Relaxed structures: AgNbO3/CaHfO3 on AgNbO3(001)

Each layer is strained to the substrate's lattice, and an alloy is one ordered cell. In a superlattice, the layers' middles were held while the interfaces relaxed.

Bulk CaHfO3, strained in its (001) plane, started from a⁻a⁻c⁺ tilts (CaHfO3), relaxed in r2SCAN:
{"group": "Pnma", "cell": {"a": 5.555, "b": 8.049, "c": 5.555}, "sites": [["Ca", "4c", 0.046, 0.75, 0.4897], ["Hf", "4a", 0, 0, 0], ["O", "4c", 0.036, 0.25, 0.1006], ["O", "8d", 0.1961, 0.0544, 0.6956]]}

Bulk CaHfO3, strained in its (001) plane, started from a⁻a⁻c⁻ tilts (CaHfO3), relaxed in r2SCAN:
{"group": "C2/c", "cell": {"a": 9.859, "b": 5.555, "c": 5.555, "beta": 124.15}, "sites": [["Ca", "4e", 0, 0.2409, 0.75], ["Hf", "4d", 0.25, 0.25, 0.5], ["O", "4e", 0, 0.1736, 0.25], ["O", "8f", 0.2138, 0.435, 0.779]]}

A superlattice of the two layers (11 Ag, 13 Ca, 13 Hf, 11 Nb and 72 O atoms), relaxed in r2SCAN:
120
Lattice="5.555 0 0 0 5.555 0 0 0 47.7906" pbc="T T T"
Hf 2.794 2.785 -0.002
Nb 5.531 5.549 0.002
O 3.869 0.962 0.172
O 4.555 3.802 0.169
O 0.353 0.071 1.938
Ag 5.537 2.618 1.952
O 2.425 2.876 2.021
Ag 2.8 5.394 1.964
O 3.968 1.165 3.691
O 4.407 3.942 3.702
Nb 2.753 2.588 3.927
Nb 0.044 5.372 3.946
O 1.178 1.578 4.183
O 1.621 4.376 4.179
O 3.092 2.731 5.905
Ag 5.522 2.763 5.915
Ag 2.814 5.547 5.92
O 5.245 5.499 5.895
O 1.193 1.581 7.648
O 1.585 4.359 7.648
Nb 0 0 7.866
Nb 2.777 2.777 7.866
O 3.97 1.196 8.083
O 4.362 3.974 8.083
O 0.306 0.053 9.832
Ag 5.553 2.732 9.832
O 2.471 2.831 9.832
Ag 2.779 5.509 9.832
O 3.97 1.196 11.581
O 4.362 3.974 11.581
Nb 0 0 11.799
Nb 2.777 2.777 11.799
O 1.193 1.581 12.016
O 1.585 4.359 12.016
Ag 2.776 0.046 13.765
O 3.084 2.724 13.765
Ag 0.002 2.823 13.765
O 5.249 5.502 13.765
O 1.18 1.583 15.491
O 1.589 4.36 15.52
Nb 5.525 0.159 15.734
Nb 2.805 2.933 15.728
O 3.942 1.173 15.947
O 4.378 3.952 15.965
Ag 2.707 0.044 17.67
O 0.309 0.069 17.701
Ag 0.074 2.797 17.684
O 2.442 2.775 17.697
O 4.407 3.924 19.343
O 3.9 1.11 19.476
Nb 5.515 0.145 19.681
Nb 2.827 2.953 19.655
O 1.207 1.536 19.994
O 1.663 4.411 19.963
Ca 2.753 0.324 21.638
O 3.187 2.682 21.552
O 5.101 5.382 21.569
Ag 0.024 2.946 21.731
O 1.147 1.691 23.266
O 1.844 4.606 23.309
Hf 2.784 2.826 23.661
Hf 0.056 5.528 23.654
O 3.937 1.154 23.982
O 4.455 3.943 24.182
Ca 2.864 5.339 25.591
O 0.568 0.208 25.653
Ca 5.507 2.517 25.654
O 2.231 2.978 25.65
O 3.882 1.1 27.204
O 4.491 3.861 27.25
Hf 0.009 0.003 27.668
Hf 2.792 2.788 27.668
O 1.106 1.684 28.107
O 1.695 4.462 28.112
Ca 2.72 0.259 29.679
O 3.342 2.576 29.68
Ca 0.063 3.035 29.67
O 4.998 5.363 29.679
O 1.086 1.688 31.255
O 1.691 4.466 31.255
Hf 0 0 31.693
Hf 2.777 2.777 31.693
O 3.864 1.089 32.13
O 4.469 3.867 32.13
O 0.559 0.2 33.705
Ca 5.498 2.522 33.705
O 2.218 2.978 33.705
Ca 2.834 5.3 33.705
O 3.864 1.089 35.279
O 4.469 3.867 35.279
Hf 0 0 35.717
Hf 2.777 2.777 35.717
O 1.086 1.688 36.155
O 1.691 4.466 36.155
Ca 2.721 0.255 37.729
O 3.337 2.577 37.729
Ca 0.057 3.033 37.729
O 4.996 5.355 37.729
O 1.087 1.686 39.303
O 1.69 4.464 39.304
Hf 5.554 0 39.739
Hf 2.778 2.777 39.74
O 3.865 1.089 40.183
O 4.468 3.867 40.186
O 0.559 0.198 41.755
Ca 5.494 2.522 41.764
O 2.217 2.975 41.751
Ca 2.837 5.295 41.761
O 3.863 1.083 43.339
O 4.468 3.865 43.351
Hf 2.766 2.768 43.763
Hf 0.013 5.551 43.757
O 1.063 1.704 44.19
O 1.709 4.481 44.185
Ca 2.733 0.225 45.805
O 3.294 2.578 45.771
Ca 0.035 3.013 45.809
O 5.051 5.375 45.799
O 1.148 1.494 47.319
O 1.57 4.34 47.301
